Relaxed crystal structures

Ca5MnO6 (C2/m), relaxed in r2SCAN:
{"group": "C2/m", "cell": {"a": 17.34, "b": 3.351, "c": 5.798, "beta": 109.38}, "sites": [["Ca", "2a", 0, 0, 0], ["Ca", "4i", 0.1646, 0, 0.8297], ["Ca", "4i", 0.3351, 0, 0.6656], ["Mn", "2d", 0, 0.5, 0.5], ["O", "4i", 0.0789, 0, 0.42], ["O", "4i", 0.249, 0, 0.2522], ["O", "4i", 0.4181, 0, 0.0898]]}
